Relaxed structures from a DFT study of the aqueous cleavage of the Ta-N bond of TaO(OH)2-NHTaO(OH)2 (a cluster model of the oxidised surface of a nitride of Ta) by water; 3 further explicit waters, hydrolysis

They can include metastable forms and fragments. Learned potentials proposed many of the starting structures.

The reactants' complex (13 H, 1 N, 10 O and 2 Ta atoms, singlet), relaxed in B3LYP-D4 in a continuum of water:
26
pbc="F F F"
O 0.87 -2.19 0.504
Ta 0.906 -0.822 1.647
O 2.646 0.006 1.166
O -0.934 -0.96 2.387
N 0.115 0.923 0.586
Ta 0.082 1.092 -1.693
O -1.777 0.702 -1.416
O 0.134 0.929 -3.632
O -0.013 3.008 -1.665
O -2.873 -0.925 0.44
O 0.214 -1.185 -1.843
O 1.677 -1.312 3.4
O 1.987 0.924 -1.383
H 2.988 0.788 1.625
H 0.695 1.723 0.862
H -0.829 1.138 0.915
H -2.989 -1.829 0.11
H -2.216 0.108 -0.752
H -1.254 -0.34 3.061
H 0.239 0.118 -4.15
H -0.622 -1.592 -2.122
H -2.189 -0.997 1.152
H 0.482 -1.66 -1
H 1.105 -1.742 4.053
H 2.401 0.588 -0.557
H -0.846 3.505 -1.694

The products' complex (13 H, 1 N, 10 O and 2 Ta atoms, singlet), relaxed in B3LYP-D4 in a continuum of water:
26
pbc="F F F"
O 1.339 2.091 3.015
Ta 0.699 1.109 1.455
O 2.413 0.369 0.957
O 0.243 2.126 0.07
N -1.366 1.528 2.455
Ta 0.941 -1.009 -2.182
O -1.259 -1.409 -2.295
O 2.79 -0.668 -1.565
O 1.158 -1.663 -3.807
O -2.504 -0.704 -0.102
O 0.457 0.858 -2.355
O -0.222 -0.648 1.354
O 0.733 -2.286 -0.682
H 2.653 0.042 0.055
H -1.474 1.018 3.338
H -1.5 2.519 2.674
H 3.446 -0.265 -2.153
H -1.79 -1.16 -1.469
H -3.095 -1.383 0.255
H -1.73 -0.67 0.521
H -2.149 1.246 1.859
H 0.334 1.378 -1.519
H -1.71 -0.995 -3.049
H 0.195 -1.31 0.753
H 1.126 3.017 3.205
H 0.272 -3.131 -0.787
